Relaxed structures: amorphous As26Sb23Ge10Te21.3Se19.7

A learned potential made each cell by melting and quenching, and set its density. DFT then relaxed only the atoms.

A cell of the glass (As21Ge8Sb19Se16Te17), relaxed in r2SCAN-D3:
81
Lattice="13.5657 0 0 0 13.5657 0 0 0 13.5657" pbc="T T T"
Sb 2.876 4.741 0.265
Se 10.92 4.353 0.365
Se 2.704 2.143 0.689
As 13.073 7.755 0.694
As 2.693 8.615 0.768
Ge 9.234 6.081 1.109
As 2.843 12.385 1.064
As 8.596 1.744 1.266
Ge 0.693 5.77 1.548
Te 10.032 11.719 1.491
Se 6.169 7.933 1.735
As 5.894 10.34 1.733
Te 0.319 11.855 1.716
As 6.699 0.258 1.944
As 12.48 4.133 2.176
As 3.488 10.35 2.295
Sb 13.029 1.318 2.371
Te 11.17 7.642 2.508
Sb 4.464 4.225 2.678
Sb 10.225 0.514 3.062
Sb 1.836 6.773 3.761
As 5.88 1.465 3.932
Sb 5.268 6.731 3.95
Se 8.301 3.48 4.031
Se 2.272 4.189 4.07
Ge 11.241 5.318 4.08
Sb 8.163 6.269 4.137
Ge 6.474 10.829 4.097
Te 3.571 0.247 4.204
As 7.483 13.126 4.215
Te 8.614 9.389 4.527
Te 13.272 9.84 4.562
As 13.282 6.238 5.3
Se 13.223 0.307 5.678
Te 4.636 9.901 5.734
Sb 1.34 11.789 5.894
Se 5.142 4.061 6.335
As 12.233 8.254 6.347
Sb 7.732 3.422 6.554
Se 9.985 11.749 6.729
Se 11.522 2.978 6.793
Te 4.159 0.343 6.961
Te 8.582 6.106 6.967
As 6.512 12.676 7.046
Se 2.624 6.913 7.103
As 1.828 2.933 7.183
Ge 0.912 5.206 7.188
Sb 8.774 9.558 7.477
As 13.264 1.583 7.725
Sb 4.967 6.093 7.914
Sb 6.069 10.278 8.202
As 0.146 8.602 8.463
Te 0.579 11.227 8.514
Se 7.628 0.595 8.569
Ge 10.795 4.505 8.624
Se 13.012 5.762 8.971
Sb 9.829 12.811 9.068
Ge 2.595 3.2 9.53
Se 4.208 4.885 10.098
Se 8.6 10.793 10.104
Te 3.935 1.045 10.185
Sb 7.534 3.463 10.194
Te 11.931 9.207 10.301
Te 10.152 2.675 10.703
Sb 7.999 7.662 11.006
Te 2.225 7.835 10.96
Te 0.519 3.551 11.077
As 1.154 13.018 11.47
Se 6.133 9.255 11.809
Sb 11.819 6.902 11.994
Sb 5.785 2.031 12.09
Te 6.647 12.95 12.102
As 2.982 11.613 12.279
Te 7.278 5.294 12.377
Ge 1.055 1.588 12.616
As 1.394 9.744 12.563
Sb 4.47 7.462 12.753
Sb 9.353 0.004 12.919
As 12.782 12.344 12.933
Se 9.681 8.12 13.009
As 12.323 1.207 13.384

A cell of the glass (As20Ge8Sb18Se15Te17), relaxed in r2SCAN-D3:
78
Lattice="13.4012 0 0 0 13.4012 0 0 0 13.4012" pbc="T T T"
As 2.679 7.101 0.085
Se 4.22 3.812 0.394
Te 13.335 4.534 0.433
As 0.181 7.172 0.489
As 12.502 10.477 0.726
As 12.68 1.183 0.924
As 1.411 11.373 1.014
Te 9.77 4.5 1.191
As 11.251 12.682 1.281
Sb 5.585 5.801 1.356
Se 5.212 9.733 1.711
Sb 10.309 7.269 1.857
Ge 7.357 10.686 1.99
Sb 4.372 12.249 1.968
As 1.194 0.176 2.118
Sb 6.809 3.333 2.362
Se 6.931 12.999 2.474
Ge 0.468 6.873 3.102
Se 8.025 7.435 3.143
Se 4.531 2.149 3.375
Se 1.994 5.078 3.52
Ge 4.191 6.096 3.676
As 11.68 6.001 3.804
Te 10.744 10.079 3.843
Sb 10.72 0.139 3.965
As 8.213 9.662 4.054
As 12.016 2.633 4.234
Se 3.9 8.339 4.527
Sb 0.141 12.718 4.477
As 7.537 4.589 4.636
Te 3.352 11.982 4.556
As 0.583 8.68 4.784
Sb 5.576 0.524 5.13
As 0.556 1.798 5.433
As 5.242 4.798 5.492
Te 8 2.286 5.729
As 11.9 7.635 5.687
As 2.225 7.415 6.088
Sb 10.794 4.006 6.243
Ge 10.474 13.331 6.748
Se 8.193 12.592 6.888
Sb 3.156 3.274 7.128
Te 12.9 5.667 7.242
Se 4.289 1.012 7.419
Te 11.723 11.1 7.419
Sb 5.52 6.598 7.48
Sb 8.341 10.099 7.475
Ge 13.268 1.486 7.815
Te 5.527 10.189 7.789
Te 8.247 5.923 7.934
Te 1.986 9.056 8.134
Te 0.583 12.424 8.379
Sb 10.736 2.239 8.575
Sb 7.517 3.368 8.927
Se 1.45 2.711 9.159
Te 4.718 4.475 9.264
As 1.891 7.191 9.98
Se 8.592 10.325 10.084
Ge 6.26 9.901 10.313
As 3.239 12.014 10.367
Sb 3.921 1.232 10.581
Se 11.533 3.914 10.726
Te 10.59 13.267 10.973
Te 6.611 0.192 11.111
Sb 12.534 7.373 11.177
Te 5.893 7.535 11.319
As 3.206 8.464 11.515
Te 12.575 10.198 11.482
Se 7.576 3.732 11.598
Te 9.513 7.378 11.598
Sb 13.144 0.935 11.686
As 5.19 11.528 11.838
Ge 9.655 4.811 11.937
Ge 1.605 12.493 12.208
Sb 2.343 4.746 12.29
Se 2.777 1.168 12.92
Se 8.528 10.642 13.297
Sb 8.971 13.255 13.273

A cell of the glass (As21Ge8Sb19Se16Te17), relaxed in r2SCAN-D3:
81
Lattice="13.5657 0 0 0 13.5657 0 0 0 13.5657" pbc="T T T"
Te 0.261 2.265 0.098
As 2.925 5.843 0.319
Sb 5.704 12.839 0.51
As 9.906 1.258 0.724
Te 5.784 9.959 0.876
Ge 5.237 5.329 1.075
As 12.466 12.359 1.127
Sb 3.023 2.169 1.187
Te 9.972 11.581 1.335
Te 6.034 2.727 1.564
Te 10.789 5.202 1.648
Sb 10.586 8.805 1.762
Sb 3.057 9.777 1.777
As 3.431 13.17 1.995
Sb 12.095 1.178 2.314
As 2.683 7.144 2.401
Ge 8.296 1.625 2.541
Sb 7.928 8.197 2.981
As 0.072 11.233 3.009
As 8.625 4.882 3.122
As 4.929 6.497 3.194
Te 7.293 12.943 3.432
Se 2.259 3.267 3.453
As 1.178 13.227 4.025
Sb 4.756 0.493 4.191
Se 9.301 2.87 4.28
Ge 3.921 4.693 4.528
As 11.731 10.735 4.506
Te 12.474 7.342 4.594
As 9.057 6.585 4.844
As 6.857 9.861 4.785
Te 11.043 13.296 4.933
Te 12.939 3.496 5.148
Se 1.851 9.434 5.231
Te 6.038 3.552 5.544
Sb 4.874 7.903 5.738
Ge 2.172 11.733 5.74
Se 4.486 12.117 5.916
Sb 13.348 0.782 6.148
Se 2.858 5.836 6.238
Sb 7.042 6.056 6.516
Sb 13.179 9.676 6.535
As 10.912 3.982 6.74
As 8.129 9.113 6.709
Ge 11.578 6.316 6.789
Sb 8.003 12.624 7.001
Se 9.749 10.77 7.329
As 9.2 1.342 7.662
Se 0.882 11.825 7.725
Se 0.176 6.298 8.036
Se 4.37 9.133 8.062
As 5.238 1.647 8.367
As 0.53 3.916 8.649
Ge 6.581 9.728 8.566
As 11.446 1.108 8.725
Te 10.4 7.533 8.783
As 11.663 3.566 9.084
Sb 5.105 4.27 9.112
Se 6.761 12.019 9.225
Ge 7.523 1.807 9.383
Se 1.604 1.233 9.821
Te 7.951 4.436 9.759
Te 2.715 6.766 10.02
As 12.792 7.559 9.981
Ge 3.989 1.227 10.483
Se 7.274 8.57 10.495
Te 11.153 11.225 10.751
Sb 1.219 4.638 11.184
Sb 11.139 0.387 11.283
Se 4.39 3.385 11.53
Te 7.733 0.678 11.693
Se 12.559 5.911 11.679
Sb 8.603 10.475 11.846
Sb 0.502 0.017 11.859
Te 3.864 12.625 11.882
Sb 3.893 7.833 12.338
Sb 7.524 3.645 12.582
Te 9.825 8.105 12.701
Se 1.943 9.436 13.042
As 10.185 3.537 13.291
Se 6.924 6.231 13.32

A cell of the glass (As20Ge8Sb18Se16Te17), relaxed in r2SCAN-D3:
79
Lattice="13.4601 0 0 0 13.4601 0 0 0 13.4601" pbc="T T T"
Se 8.694 7.222 0.692
Te 1.354 10.619 0.656
Te 8.616 11.091 0.85
As 5.997 11.582 1.118
Sb 5.024 5.661 1.422
Ge 0.262 8.333 1.373
Se 5.111 3.047 1.559
Sb 11.699 4.589 1.83
Se 0.729 3.728 1.867
As 7.744 5.469 2.019
Te 12.442 12.8 2.016
Se 5.361 9.486 2.124
As 9.065 1.677 2.187
Te 11.366 8.904 2.453
Ge 9.867 12.804 2.473
Sb 3.689 0.319 2.975
Se 6.199 12.871 3.136
As 1.147 6.927 3.196
As 11.233 2.365 3.325
Sb 7.488 9.46 3.653
As 3.68 5.438 3.817
Sb 12.069 6.551 3.946
Sb 0.784 2.334 4.05
As 7.175 6.737 4.073
Se 7.887 1.858 4.246
Sb 12.466 11.086 4.327
Se 2.646 11.733 4.313
Se 9.955 11.828 4.677
Te 5.841 4.513 4.926
As 1.696 8.568 4.931
As 4.009 7.637 5.037
Sb 9.731 3.445 5.239
As 3.721 1.721 5.28
Se 9.022 6.995 5.554
Te 1.587 4.077 6.105
Ge 2.248 13.271 6.087
Te 6.319 10.078 6.151
Te 13.036 13.339 6.308
Se 5.607 0.718 6.582
Te 11.648 9.232 6.928
As 12.936 5.335 7.015
As 9.724 1.538 7.125
Sb 0.608 7.77 7.265
As 3.738 6.86 7.368
Sb 7.732 8.139 7.64
As 5.978 6.027 7.906
Ge 12.138 11.509 8.19
Sb 7.835 3.079 8.268
Se 2.633 12.77 8.389
Sb 3.705 9.342 8.512
Se 9.499 5.107 8.611
Ge 4.501 0.755 8.668
As 11.542 1.761 8.732
As 9.76 11.896 8.791
Se 3.772 2.98 9.276
As 1.233 2.733 9.447
As 0.079 5.008 9.426
Ge 11.289 3.968 9.728
Ge 10.102 0.457 10.235
Te 6.171 13.034 10.24
Ge 5.473 6.481 10.292
Te 5.889 9.145 10.294
Te 0.199 11.383 10.344
Sb 1.675 8.597 10.549
Se 3.088 6.092 10.579
As 9.564 10.263 10.631
Sb 7.879 1.831 10.894
Te 11.278 8.2 10.886
Sb 8.889 6.349 11.656
Se 6.472 4.938 11.766
As 0.753 2.931 11.873
Te 10.333 3.907 12.149
Sb 11.539 10.977 12.248
Se 11.207 0.188 12.312
Sb 4.508 2.515 12.456
Te 3.398 9.604 12.562
Te 2.168 0.877 12.656
Sb 2.617 4.711 12.831
Te 13.338 6.58 12.973

A cell of the glass (As22Ge8Sb18Se16Te17), relaxed in r2SCAN-D3:
81
Lattice="13.5549 0 0 0 13.5549 0 0 0 13.5549" pbc="T T T"
Sb 6.46 12.394 0.168
As 11.479 7.99 0.262
Se 4.426 0.458 0.413
Te 4.234 5.564 0.586
Te 10.512 13.179 1.006
As 10.014 9.832 1.069
As 7.806 8.648 1.518
Te 4.04 9.385 1.541
Se 10.697 3.569 1.617
As 13.466 8.071 1.737
Se 1.082 1 1.948
Sb 8.65 5.08 1.981
Se 0.711 4.706 2.084
Te 13.506 10.672 2.29
Ge 3.116 13.415 2.327
Se 6.889 3.196 2.508
Sb 6.386 10.69 2.562
Ge 2.507 11.061 2.839
As 11.686 0.115 3.428
Ge 1.176 2.887 3.539
Se 8.149 13.317 3.682
Se 5.478 6.612 3.828
Te 12.084 7.053 3.774
Sb 10.516 2.478 4.002
Te 4.111 0.54 4.621
Ge 3.461 3.158 4.554
Te 2.051 8.143 4.711
Sb 6.231 4.321 4.783
As 11.627 9.331 4.951
As 10.07 12.603 5.026
As 3.206 10.483 5.119
Te 12.811 3.458 5.296
Te 8.271 9.127 5.307
Se 8.799 5.068 5.352
As 5.848 8.135 5.686
Sb 7.206 0.853 5.827
Te 0.052 13.544 6.219
Ge 0.148 9.029 6.291
As 10.291 8.175 6.733
Se 9.735 0.74 6.758
Se 2.586 3.396 6.822
Se 6.474 12.135 6.771
Sb 1.497 11.27 7.065
Ge 2.433 0.992 7.433
As 5.689 6.351 7.394
Sb 2.954 6.558 7.645
Sb 8.889 4.257 7.883
Te 13.337 7.113 8.024
Sb 6.08 3.367 8.17
Te 10.612 10.261 8.339
Se 3.491 9.04 8.438
As 8.61 6.784 8.823
Sb 5.068 12.738 8.869
As 11.909 3.36 9.54
As 6.327 7.126 9.64
Sb 1.241 9.196 9.84
Te 6.801 10.731 9.788
Se 6.252 1.327 9.963
As 3.088 5.246 10.067
Te 2.208 1.562 10.175
As 5.531 4.877 10.33
Te 11.918 12.924 10.29
Ge 13.268 1.614 10.591
As 9.748 2.892 10.582
Se 10.076 6.899 10.728
Ge 10.554 9.254 10.752
Sb 9.179 0.282 10.87
Sb 2.8 7.47 11.536
Te 2.181 11.439 11.564
As 11.494 3.942 11.956
As 12.652 9.205 12.019
Sb 5.258 10.184 12.103
Te 0.483 6.096 12.323
As 9.037 10.456 12.36
As 7.387 8.651 12.63
Sb 13.253 11.756 12.744
Se 12.877 2.191 12.893
Sb 5.962 3.767 12.928
Se 8.107 5.171 12.975
As 8.519 0.859 13.499
Sb 1.92 3.959 13.49

A cell of the glass (As21Ge8Sb19Se16Te17), relaxed in r2SCAN-D3:
81
Lattice="13.5657 0 0 0 13.5657 0 0 0 13.5657" pbc="T T T"
As 11.046 11.545 0.006
As 2.909 0.354 0.221
As 12.875 1.898 0.171
Ge 3.075 2.842 0.338
As 6.019 4.521 0.866
Sb 8.6 8.272 0.909
Sb 9.257 3.285 1.013
As 0.613 13.556 1.09
Te 11.058 7.028 1.346
Sb 4.151 10.614 1.598
Te 11.802 3.082 2.27
Ge 1.427 7.58 2.271
Te 3.979 4.144 2.444
As 0.497 9.826 2.378
Te 10.421 11.312 2.55
Te 7.888 5.225 2.645
Sb 9.163 1.026 2.793
Ge 11.784 9.119 2.77
Te 6.37 0.424 2.868
Te 3.927 8.043 2.853
Sb 1.576 0.915 3.417
Se 0.633 5.841 3.773
Te 3.145 12.164 3.848
Se 6.403 10.228 3.911
Ge 11.687 6.088 4.541
Ge 6.813 12.392 4.844
Se 13.26 0.194 4.998
Sb 6.66 3.547 5.14
Se 11.645 8.508 5.062
Sb 8.369 9.308 5.346
Te 9.098 2.139 5.448
As 1.434 9.048 5.48
As 2.304 6.732 5.576
Se 9.117 11.981 5.571
Sb 12.706 2.692 5.878
Te 7.768 6.052 5.909
Sb 3.793 9.922 6.436
Se 5.793 12.873 6.906
Se 12.166 5.641 7.041
Te 1.706 3.155 7.056
Ge 0.969 5.659 7.333
Se 4.325 7.411 7.328
Sb 12.232 11.203 7.252
Se 5.703 3.379 7.658
As 0.384 9.198 7.717
Se 7.258 9.384 7.702
Sb 11.466 1.45 8.142
Sb 8.002 11.828 8.208
As 6.807 5.367 8.343
Sb 0.241 13.345 8.366
As 2.283 10.491 8.62
Se 9.044 4.479 8.776
Sb 9.934 7.573 9.245
Te 3.806 0.344 9.499
As 8.091 1.181 9.554
Sb 3.558 8.335 9.649
Te 10.77 10.45 9.586
Te 1.349 6.55 9.801
Sb 12.259 3.638 9.918
Se 7.663 7.847 10.617
Ge 6.116 0.259 10.745
As 8.261 3.352 10.749
Se 6.452 11.418 10.716
As 10.044 0.316 10.928
Sb 1.583 3.19 10.894
Te 13.534 12.682 11.114
Te 11.371 6.554 11.331
Ge 2.066 0.618 11.464
As 10.482 2.67 11.691
Sb 4.562 3.325 11.723
Se 4.256 5.954 11.756
As 8.08 6.456 12.531
As 9.573 9.835 12.531
Se 6.107 0.995 12.952
Se 2.661 10.426 13.044
Sb 7.497 11.431 13.123
As 9.318 13.365 13.266
As 0.871 3.77 13.393
As 5.733 6.768 13.434
Te 0.76 7.049 13.391
As 0.382 9.692 13.447
